Relaxed crystal structures

Er2Fe6Co6P7 (P-6), relaxed in r2SCAN:
{"group": "P-6", "cell": {"a": 8.947, "c": 3.593}, "sites": [["Er", "1a", 0, 0, 0], ["Er", "1d", "1/3", "2/3", 0.5], ["Fe", "3j", 0.101, 0.3825, 0], ["Fe", "3j", 0.4484, 0.2408, 0], ["Co", "3k", 0.0375, 0.7651, 0.5], ["Co", "3k", 0.5095, 0.059, 0.5], ["P", "1f", "2/3", "1/3", 0.5], ["P", "3j", 0.0708, 0.6221, 0], ["P", "3k", 0.2557, 0.0362, 0.5]]}

ErFe4Si2 (Pnnm), relaxed in r2SCAN:
{"group": "Pnnm", "cell": {"a": 6.49, "b": 7.56, "c": 3.995}, "sites": [["Er", "2a", 0, 0, 0], ["Fe", "4g", 0.1469, 0.3765, 0], ["Fe", "4g", 0.4411, 0.1522, 0], ["Si", "4g", 0.247, 0.6843, 0]]}

ErFe4Si2 (Pnnm), no spin, relaxed in r2SCAN:
{"group": "Pnnm", "cell": {"a": 6.772, "b": 7.195, "c": 3.668}, "sites": [["Er", "2a", 0, 0, 0], ["Fe", "4g", 0.1468, 0.4066, 0], ["Fe", "4g", 0.432, 0.1479, 0], ["Si", "4g", 0.2661, 0.706, 0]]}

ErFeC (P42/mmc), relaxed in r2SCAN:
{"group": "P4_2/mmc", "cell": {"a": 3.69, "c": 6.784}, "sites": [["Er", "2e", 0, 0, 0.25], ["Fe", "2b", 0.5, 0.5, 0], ["C", "2c", 0, 0.5, 0]]}

Er2FeNiC2 (P42/mmc), relaxed in r2SCAN:
{"group": "P4_2/mmc", "cell": {"a": 7.268, "c": 6.763}, "sites": [["Er", "8n", 0.2511, 0.2511, 0.25], ["Fe", "2a", 0, 0, 0], ["Fe", "2c", 0, 0.5, 0], ["Ni", "2b", 0.5, 0.5, 0], ["Ni", "2d", 0, 0.5, 0.5], ["C", "4j", 0.2502, 0, 0], ["C", "4m", 0.2505, 0.5, 0]]}

Er4Fe2NiCuC4 (P42/mmc), relaxed in r2SCAN:
{"group": "P4_2/mmc", "cell": {"a": 7.313, "c": 6.751}, "sites": [["Er", "8n", 0.2508, 0.2508, 0.25], ["Fe", "2a", 0, 0, 0], ["Fe", "2c", 0, 0.5, 0], ["Ni", "2b", 0.5, 0.5, 0], ["Cu", "2d", 0, 0.5, 0.5], ["C", "4j", 0.2473, 0, 0], ["C", "4m", 0.2501, 0.5, 0]]}

Er2Y2Fe2NiCuC4 (P-4m2), relaxed in r2SCAN:
{"group": "P-4m2", "cell": {"a": 7.332, "c": 6.83}, "sites": [["Er", "4h", 0.2506, 0.2506, 0], ["Y", "4i", 0.2511, 0.2511, 0.5], ["Fe", "2e", 0, 0, 0.246], ["Fe", "2g", 0, 0.5, 0.2451], ["Ni", "2f", 0.5, 0.5, 0.243], ["Cu", "2g", 0, 0.5, 0.7568], ["C", "4j", 0.2473, 0, 0.2458], ["C", "4k", 0.2502, 0.5, 0.2452]]}

Tb2Er2Fe2NiCuC4 (P-4m2), relaxed in r2SCAN:
{"group": "P-4m2", "cell": {"a": 7.326, "c": 6.856}, "sites": [["Er", "4h", 0.2508, 0.2508, 0], ["Tb", "4i", 0.2507, 0.2507, 0.5], ["Fe", "2e", 0, 0, 0.2456], ["Fe", "2g", 0, 0.5, 0.2435], ["Ni", "2f", 0.5, 0.5, 0.2413], ["Cu", "2g", 0, 0.5, 0.7581], ["C", "4j", 0.2472, 0, 0.2448], ["C", "4k", 0.2501, 0.5, 0.2448]]}
